Relaxed point defects in LiTh2N3 (Immm)

Each is one defect in a periodic cell, named by the atoms that it adds and removes. Nearby atoms may have rearranged, and its site needn't be the most stable one. Unless it was free, the lattice is the bulk crystal's, which may come from another functional.

One N vacancy (Li9N26Th18), relaxed in r2SCAN:
53
Lattice="-5.7392 -5.1125 -6.6748 -5.7392 5.1125 -6.6748 5.7392 5.1125 -6.6748" pbc="T T T"
N -5.526 5.112 -17.913
N -3.826 3.363 -15.685
Th -5.738 1.704 -15.235
Th -1.914 1.704 -15.235
Th -1.898 5.112 -15.242
Li -3.826 3.41 -13.35
N -5.753 3.456 -13.35
N -1.9 3.456 -13.35
Li -3.826 6.815 -13.35
N -1.9 6.769 -13.35
Th -5.738 1.704 -11.464
Th -1.914 1.704 -11.464
Th -1.898 5.112 -11.457
N -7.865 0 -11.238
N -3.826 0 -11.003
N -3.826 3.363 -11.014
N -0.034 3.464 -10.948
N -0.034 6.761 -10.948
N -5.773 -1.648 -9.076
N -1.88 -1.648 -9.076
N -5.773 1.648 -9.076
N -1.88 1.648 -9.076
N 1.913 1.75 -9.01
N 1.913 5.112 -9.022
N -5.526 5.112 -8.786
N -2.126 5.112 -8.786
Th -3.826 -3.323 -8.691
Th -3.826 3.323 -8.691
Th -3.826 0 -8.643
Th -0.015 0 -8.567
Th 0.001 3.408 -8.56
Th 3.825 3.408 -8.56
N -3.826 -1.817 -6.675
Li -5.725 -1.692 -6.675
Li -1.928 -1.692 -6.675
Li -5.725 1.692 -6.675
Li -1.928 1.692 -6.675
N -0.014 1.656 -6.675
N -3.826 1.817 -6.675
Li -1.858 5.112 -6.675
N 0.008 5.112 -6.675
Li 1.913 5.112 -6.675
N 3.818 5.112 -6.675
Li 5.685 5.112 -6.675
Th -0.015 0 -4.783
Th 0.001 3.408 -4.789
Th 3.825 3.408 -4.789
Th -3.826 -3.323 -4.659
Th -3.826 0 -4.707
Th -3.826 3.323 -4.659
N -1.88 -1.648 -4.273
N -1.88 1.648 -4.273
N 1.913 1.75 -4.34
